Relaxed surfaces of GdLaO2 (I41/amd)

Miller indices refer to the conventional cell with roughly a = 5.0 Å, c = 10.2 Å. A slab's termination, or an adsorbate's site, needn't be the most stable one. Unless it was free, the lattice is the bulk crystal's, which may come from another functional.

A (001) slab with CO added as an adsorbate (1 C, 8 Gd, 8 La and 17 O atoms, net moment 1 μB), relaxed in r2SCAN with the first 16 atoms held:
34
Lattice="7.0958 0 0 0 7.1057 0 0 0 23.3246" pbc="T T F"
La 0.012 0 6.527
La 3.56 3.553 6.527
Gd 3.561 0.001 6.691
O 1.774 1.785 6.724
Gd 0.013 3.554 6.691
O 5.322 5.338 6.724
O 5.34 1.782 6.863
O 1.793 5.335 6.863
O 3.563 0.007 8.94
O 0.016 3.56 8.94
O 0.007 0.007 8.983
O 3.555 3.56 8.983
La 1.787 1.78 9.234
La 5.335 5.332 9.234
Gd 5.336 1.781 9.254
Gd 1.788 5.334 9.254
O 5.308 1.758 11.643
La 7.087 3.548 11.629
Gd 0.011 7.092 11.566
Gd 3.581 3.575 11.687
La 3.606 7.058 11.71
O 1.794 5.301 11.818
O 5.354 5.331 11.788
O 1.871 1.797 11.906
O 0.269 0.158 13.781
O 0.236 3.349 13.953
O 3.345 3.497 14.065
Gd 1.85 1.769 14.168
O 3.305 7.105 14.179
La 1.554 5.346 14.628
Gd 5.511 6.98 14.979
La 5.476 3.516 15.301
C 6.644 5.493 16.126
O 0.238 4.432 16.575

A (001) slab (8 Gd, 8 La and 16 O atoms, net moment 0.4 μB), relaxed in r2SCAN with the first 16 atoms held:
32
Lattice="7.0958 0 0 0 7.1057 0 0 0 23.3246" pbc="T T F"
La 0.012 0 6.527
La 3.56 3.553 6.527
Gd 3.561 0.001 6.691
O 1.774 1.785 6.724
Gd 0.013 3.554 6.691
O 5.322 5.338 6.724
O 5.34 1.782 6.863
O 1.793 5.335 6.863
O 3.563 0.007 8.94
O 0.016 3.56 8.94
O 0.007 0.007 8.983
O 3.555 3.56 8.983
La 1.787 1.78 9.234
La 5.335 5.332 9.234
Gd 5.336 1.781 9.254
Gd 1.788 5.334 9.254
La 0.019 3.553 11.593
Gd 3.569 3.551 11.562
Gd 0.016 7.1 11.578
La 3.572 7.102 11.59
O 5.344 1.774 11.847
O 1.791 1.766 11.892
O 1.805 5.32 11.853
O 5.334 5.317 11.883
O 3.519 3.506 13.924
O 0.043 0.022 13.999
O 3.557 0.033 14.096
Gd 1.784 1.767 14.141
O 0.08 3.525 14.105
Gd 5.365 5.347 14.134
La 5.331 1.802 14.307
La 1.826 5.315 14.308
